Relaxed surfaces of TaNiCo2 (R-3m)

Miller indices refer to the conventional cell with roughly a = 5.1 Å, c = 18.8 Å. A slab's termination, or an adsorbate's site, needn't be the most stable one. Unless it was free, the lattice is the bulk crystal's, which may come from another functional.

A (0001) slab (12 Co, 6 Ni and 6 Ta atoms, net moment 7 μB), relaxed in RPBE with the first 8 atoms held:
24
Lattice="5.2198 0 0 -2.6099 4.5205 0 0 0 25.4396" pbc="T T F"
Ta 0 0 11.678
Ni 2.61 0 11.678
Ni -1.305 2.26 11.678
Ni 1.305 2.26 11.678
Co 1.372 0.792 13.762
Co 3.848 0.792 13.762
Co 2.61 2.937 13.762
Ta 0 3.014 13.906
Co -1.285 2.272 7.462
Co 1.285 2.272 7.462
Co 0 4.498 7.462
Ta 0 0 7.645
Ta 2.61 1.507 9.46
Co 0 1.574 9.572
Co -1.247 3.733 9.572
Co 1.247 3.733 9.572
Ta 0 0 15.826
Co 2.61 0.075 15.899
Co 1.37 2.222 15.899
Co 3.849 2.222 15.899
Ta 0 3.014 17.815
Ni 1.28 0.739 17.978
Ni 3.94 0.739 17.978
Ni 2.61 3.043 17.978

A (0001) slab with H added as an adsorbate (12 Co, 1 H, 6 Ni and 6 Ta atoms, net moment 5.9 μB), relaxed in RPBE with the first 16 atoms held:
25
Lattice="5.2198 0 0 -2.6099 4.5205 0 0 0 25.4396" pbc="T T F"
Ni 1.28 0.739 6.211
Ni 3.94 0.739 6.211
Ni 2.61 3.043 6.211
Ta 0 3.014 6.375
Co 2.61 0.075 8.291
Co 1.37 2.222 8.291
Co 3.849 2.222 8.291
Ta 0 0 8.364
Ta 0 3.014 10.283
Co 1.372 0.792 10.428
Co 3.848 0.792 10.428
Co 2.61 2.937 10.428
Ta 0 0 12.512
Ni 2.61 0 12.512
Ni -1.305 2.26 12.512
Ni 1.305 2.26 12.512
Co 0 1.577 14.615
Co -1.245 3.732 14.615
Co 1.245 3.732 14.615
Ta 2.61 1.507 14.707
Ta 0 0 16.541
Co -1.302 2.262 16.725
Co 1.302 2.262 16.725
Co 0 4.517 16.725
H 2.61 1.507 17.62

A (0001) slab with H added as an adsorbate (12 Co, 1 H, 6 Ni and 6 Ta atoms, net moment 6 μB), relaxed in RPBE with the first 16 atoms held:
25
Lattice="5.2198 0 0 -2.6099 4.5205 0 0 0 25.4396" pbc="T T F"
Ni 1.28 0.739 6.211
Ni 3.94 0.739 6.211
Ni 2.61 3.043 6.211
Ta 0 3.014 6.375
Co 2.61 0.075 8.291
Co 1.37 2.222 8.291
Co 3.849 2.222 8.291
Ta 0 0 8.364
Ta 0 3.014 10.283
Co 1.372 0.792 10.428
Co 3.848 0.792 10.428
Co 2.61 2.937 10.428
Ta 0 0 12.512
Ni 2.61 0 12.512
Ni -1.305 2.26 12.512
Ni 1.305 2.26 12.512
Co 0 1.588 14.618
Co -1.249 3.734 14.611
Co 1.249 3.734 14.611
Ta 2.61 1.507 14.721
Ta 2.61 4.513 16.549
Co -1.288 2.251 16.722
Co 1.288 2.251 16.722
Co 0 4.495 16.695
H 2.61 2.701 17.711

A (0001) slab with H added as an adsorbate (12 Co, 1 H, 6 Ni and 6 Ta atoms, net moment 7.3 μB), relaxed in RPBE with the first 16 atoms held:
25
Lattice="5.2198 0 0 -2.6099 4.5205 0 0 0 25.4396" pbc="T T F"
Ni 1.28 0.739 6.211
Ni 3.94 0.739 6.211
Ni 2.61 3.043 6.211
Ta 0 3.014 6.375
Co 2.61 0.075 8.291
Co 1.37 2.222 8.291
Co 3.849 2.222 8.291
Ta 0 0 8.364
Ta 0 3.014 10.283
Co 1.372 0.792 10.428
Co 3.848 0.792 10.428
Co 2.61 2.937 10.428
Ta 0 0 12.512
Ni 2.61 0 12.512
Ni -1.305 2.26 12.512
Ni 1.305 2.26 12.512
Co 0 1.57 14.612
Co -1.244 3.732 14.619
Co 1.244 3.732 14.619
Ta 2.61 1.513 14.72
Ta 0 0.003 16.569
Co 0 4.482 16.704
Co -1.303 2.28 16.762
Co 1.303 2.28 16.762
H 0 1.717 17.767

A (0001) slab with N added as an adsorbate (12 Co, 1 N, 6 Ni and 6 Ta atoms, net moment 3.5 μB), relaxed in RPBE with the first 16 atoms held:
25
Lattice="5.2198 0 0 -2.6099 4.5205 0 0 0 25.4396" pbc="T T F"
Ni 1.28 0.739 6.211
Ni 3.94 0.739 6.211
Ni 2.61 3.043 6.211
Ta 0 3.014 6.375
Co 2.61 0.075 8.291
Co 1.37 2.222 8.291
Co 3.849 2.222 8.291
Ta 0 0 8.364
Ta 0 3.014 10.283
Co 1.372 0.792 10.428
Co 3.848 0.792 10.428
Co 2.61 2.937 10.428
Ta 0 0 12.512
Ni 2.61 0 12.512
Ni -1.305 2.26 12.512
Ni 1.305 2.26 12.512
Co 0 1.578 14.62
Co -1.243 3.731 14.62
Co 1.243 3.731 14.62
Ta 2.61 1.507 14.673
Ta 0 0 16.489
Co -1.302 2.262 16.798
Co 1.302 2.262 16.798
Co 0 4.518 16.798
N 2.61 1.508 17.729
